Relaxed crystal structures

LiAsO3 (R-3), relaxed in r2SCAN:
{"group": "R-3", "cell": {"a": 14.728, "c": 7.952}, "sites": [["Li", "18f", 0.4158, 0.4046, 0.0637], ["As", "18f", 0.1848, 0.215, 0.0538], ["O", "18f", 0.0827, 0.1771, 0.905], ["O", "18f", 0.2934, 0.292, 0.9508], ["O", "18f", 0.1551, 0.2541, 0.228]]}

KAsO3 (R-3), relaxed in r2SCAN:
{"group": "R-3", "cell": {"a": 15.741, "c": 7.285}, "sites": [["K", "18f", 0.4685, 0.3899, 0.9248], ["As", "18f", 0.2077, 0.162, 0.0661], ["O", "18f", 0.1237, 0.1588, 0.8979], ["O", "18f", 0.3139, 0.2103, 0.9605], ["O", "18f", 0.1931, 0.2071, 0.2588]]}

BaSiO3 (R-3), relaxed in r2SCAN:
{"group": "R-3", "cell": {"a": 15.734, "c": 7.061}, "sites": [["Ba", "18f", 0.4626, 0.3817, 0.925], ["Si", "18f", 0.1977, 0.1637, 0.06], ["O", "18f", 0.1174, 0.1641, 0.9042], ["O", "18f", 0.3029, 0.2194, 0.9547], ["O", "18f", 0.1903, 0.2122, 0.2566]]}

CaSiO3 (R-3), relaxed in r2SCAN:
{"group": "R-3", "cell": {"a": 14.658, "c": 6.414}, "sites": [["Ca", "18f", 0.4613, 0.3853, 0.9336], ["Si", "18f", 0.209, 0.1626, 0.0677], ["O", "18f", 0.1277, 0.1641, 0.8861], ["O", "18f", 0.3204, 0.2161, 0.947], ["O", "18f", 0.201, 0.2197, 0.2755]]}

PbGeO3 (R-3), relaxed in r2SCAN:
{"group": "R-3", "cell": {"a": 12.076, "c": 14.545}, "sites": [["Pb", "18f", 0.3523, 0.2187, 0.9644], ["Ge", "18f", 0.1637, 0.1408, 0.1745], ["O", "18f", 0.1271, -0.0199, 0.1887], ["O", "18f", 0.2729, 0.2251, 0.2589], ["O", "18f", 0.2083, 0.2098, 0.0651]]}

KAsO3 (R-3), relaxed in r2SCAN:
{"group": "R-3", "cell": {"a": 11.053, "c": 16.375}, "sites": [["K", "18f", 0.4062, 0.2924, 0.9882], ["As", "18f", 0.1436, 0.1786, 0.1657], ["O", "18f", 0.1563, 0.0309, 0.1354], ["O", "18f", 0.1612, 0.197, 0.2652], ["O", "18f", 0.2434, 0.3066, 0.1044]]}

KVO3 (R-3), relaxed in r2SCAN:
{"group": "R-3", "cell": {"a": 11.66, "c": 14.004}, "sites": [["K", "18f", 0.4, 0.2978, 0.9701], ["V", "18f", 0.1387, 0.166, 0.1682], ["O", "18f", 0.1552, 0.0255, 0.1332], ["O", "18f", 0.1533, 0.1834, 0.2845], ["O", "18f", 0.2492, 0.3047, 0.1179]]}

TlAsO3 (R-3), relaxed in r2SCAN:
{"group": "R-3", "cell": {"a": 11.129, "c": 15.508}, "sites": [["Tl", "18f", 0.4446, 0.3061, 0.9714], ["As", "18f", 0.1556, 0.1662, 0.1451], ["O", "18f", 0.1465, 0.0098, 0.1118], ["O", "18f", 0.1688, 0.1817, 0.2508], ["O", "18f", 0.2683, 0.2918, 0.0833]]}
